Relaxed surfaces of CaCu2Si2 (I4/mmm)

Miller indices refer to the conventional cell with roughly a = 4.0 Å, c = 10.0 Å. A slab's termination, or an adsorbate's site, needn't be the most stable one. Unless it was free, the lattice is the bulk crystal's, which may come from another functional.

A (103) slab (6 Ca, 12 Cu and 12 Si atoms), relaxed in r2SCAN:
30
Lattice="4.0354 0 0 -2.0177 7.805 0 0 0 29.0315" pbc="T T F"
Cu 2.018 1.596 7.859
Si 0 7.093 8.065
Ca 2.018 4.839 8.186
Si 0 2.572 8.329
Cu 0 0.212 8.655
Cu 0 6.146 10.232
Si 0 3.818 10.328
Ca 2.018 1.566 10.723
Si 2.018 7.055 10.992
Cu 2.018 4.67 11.331
Cu 0 3.123 12.598
Si 0 0.76 12.859
Ca 0 6.221 13.276
Si 2.018 3.913 13.595
Cu 2.018 1.521 13.906
Cu 2.018 7.792 15.126
Si 2.018 5.4 15.437
Ca 0 3.092 15.756
Si 2.018 0.748 16.173
Cu 0 6.191 16.433
Cu 2.018 4.643 17.701
Si 2.018 2.258 18.039
Ca 2.018 7.747 18.308
Si 0 5.495 18.704
Cu 0 3.167 18.799
Cu 2.018 1.296 20.376
Si 0 6.741 20.702
Ca 2.018 4.474 20.846
Si 0 2.22 20.967
Cu 2.018 7.718 21.172

A (112) slab (6 Ca, 12 Cu and 12 Si atoms), relaxed in r2SCAN:
30
Lattice="5.6939 0 0 0 5.7069 0 0 0 28.5537" pbc="T T F"
Si 3.221 0 7.447
Ca 4.238 2.853 8.041
Cu 1.472 1.255 8.327
Cu 1.472 4.452 8.327
Si 5.184 0 8.643
Si 1.814 2.853 9.964
Cu 5.693 1.412 10.538
Cu 5.693 4.295 10.538
Ca 2.898 0 10.659
Si 3.888 2.853 11.139
Si 0.367 0 12.432
Cu 4.243 1.437 13.049
Ca 1.409 2.853 13.031
Cu 4.243 4.27 13.049
Si 2.414 0 13.637
Si 4.659 2.853 14.917
Ca 5.663 0 15.522
Cu 2.829 1.416 15.505
Cu 2.829 4.291 15.505
Si 1.011 2.853 16.122
Si 3.184 0 17.415
Ca 4.174 2.853 17.895
Cu 1.379 1.442 18.015
Cu 1.379 4.265 18.015
Si 5.258 0 18.59
Si 1.888 2.853 19.91
Cu 5.6 1.599 20.227
Cu 5.6 4.108 20.227
Ca 2.835 0 20.513
Si 3.851 2.853 21.107

A (101) slab (8 Ca, 16 Cu and 16 Si atoms), relaxed in r2SCAN:
40
Lattice="5.6939 0 0 -2.834 7.547 0 0 0 29.9576" pbc="T T F"
Ca -2.737 7.531 7.698
Si 0.348 6.322 8.734
Cu 2.944 1.076 8.755
Si 4.722 2.567 8.849
Cu -1.396 4.831 8.781
Si 1.014 1.819 9.85
Si 2.334 5.549 9.797
Cu 2.862 3.257 10.238
Cu -1.458 7.008 10.292
Ca 4.275 0.536 11.294
Ca 0.014 4.317 11.278
Cu 2.826 5.39 12.148
Cu 1.414 1.634 12.212
Si 3.238 3.096 12.645
Si -1.046 6.863 12.657
Si 1.014 6.091 13.546
Si -0.418 2.316 13.562
Cu 5.668 0.011 14.076
Cu 1.416 3.78 14.051
Ca 2.834 1.078 14.983
Ca -1.43 4.863 14.975
Cu -0.012 2.161 15.907
Cu 1.43 5.93 15.882
Si 1.822 3.625 16.395
Si -2.444 7.397 16.412
Si 3.86 2.845 17.312
Si -0.384 6.625 17.301
Cu -0.01 4.307 17.746
Cu 4.272 0.551 17.81
Ca 1.39 1.624 18.68
Ca 2.823 5.405 18.664
Cu 4.236 2.684 19.72
Cu 0.028 6.48 19.666
Si 0.39 4.122 20.108
Si 4.764 0.392 20.161
Si 2.376 3.375 21.109
Cu 2.8 1.11 21.176
Cu -1.54 4.865 21.203
Si -1.778 7.166 21.224
Ca 1.307 5.958 22.26

A (102) slab (14 Ca, 28 Cu and 28 Si atoms), relaxed in r2SCAN:
70
Lattice="8.0707 0 0 0 12.7378 0 0 0 25.947" pbc="T T F"
Ca 8.07 0.205 7.736
Cu 4.037 9.631 7.855
Cu 0 9.695 7.865
Si 2.049 10.733 8.159
Si 6.023 10.734 8.16
Si 0.002 7.424 8.487
Si 4.036 7.37 8.46
Cu 2.027 8.442 8.869
Cu 6.047 8.442 8.863
Ca 2.022 5.187 9.082
Ca 6.051 5.187 9.08
Cu 2.043 1.885 9.389
Cu 6.032 1.882 9.402
Si 0.002 2.906 9.674
Si 4.038 2.962 9.76
Si 2.051 12.354 9.841
Si 6.023 12.348 9.851
Cu 4.037 0.687 10.615
Ca 4.035 10.193 10.645
Cu 0 0.643 10.657
Ca 0.001 10.202 10.671
Cu 0.002 6.91 10.801
Cu 4.033 6.926 10.786
Si 0.003 4.637 11.328
Si 4.033 4.671 11.377
Si 2.014 7.978 11.355
Si 6.057 7.977 11.353
Ca 2.017 2.518 12.212
Ca 6.055 2.529 12.221
Cu 2.005 5.688 12.21
Cu 6.067 5.684 12.182
Cu 2.034 12.105 12.201
Cu 6.041 12.093 12.218
Si 2.019 9.827 12.907
Si 6.05 9.806 12.901
Si 8.07 0.33 13.04
Si 4.039 0.352 13.046
Cu 0.012 4.469 13.737
Ca 0.001 7.639 13.735
Ca 4.034 7.629 13.726
Cu 4.048 10.803 13.729
Cu 8.054 10.79 13.746
Cu 4.021 4.474 13.765
Si 0.004 2.18 14.592
Si 4.032 2.181 14.594
Si 2.015 5.52 14.619
Si 6.055 5.487 14.57
Cu 2.015 3.248 15.146
Cu 6.055 3.232 15.161
Cu 2.018 9.515 15.29
Cu 6.051 9.471 15.332
Ca 2.016 12.694 15.276
Ca 6.054 12.703 15.302
Si 4.066 10.548 16.096
Si 8.038 10.542 16.106
Si 6.051 7.196 16.187
Si 2.016 7.251 16.273
Cu 4.057 8.276 16.545
Cu 8.045 8.273 16.558
Ca 4.038 4.97 16.867
Ca 8.066 4.971 16.865
Cu 4.042 1.716 17.084
Cu 8.062 1.715 17.078
Si 2.016 2.734 17.46
Si 6.053 2.788 17.487
Si 4.065 12.162 17.787
Si 8.04 12.163 17.788
Cu 2.017 0.463 18.082
Cu 6.052 0.527 18.092
Ca 2.019 9.953 18.211
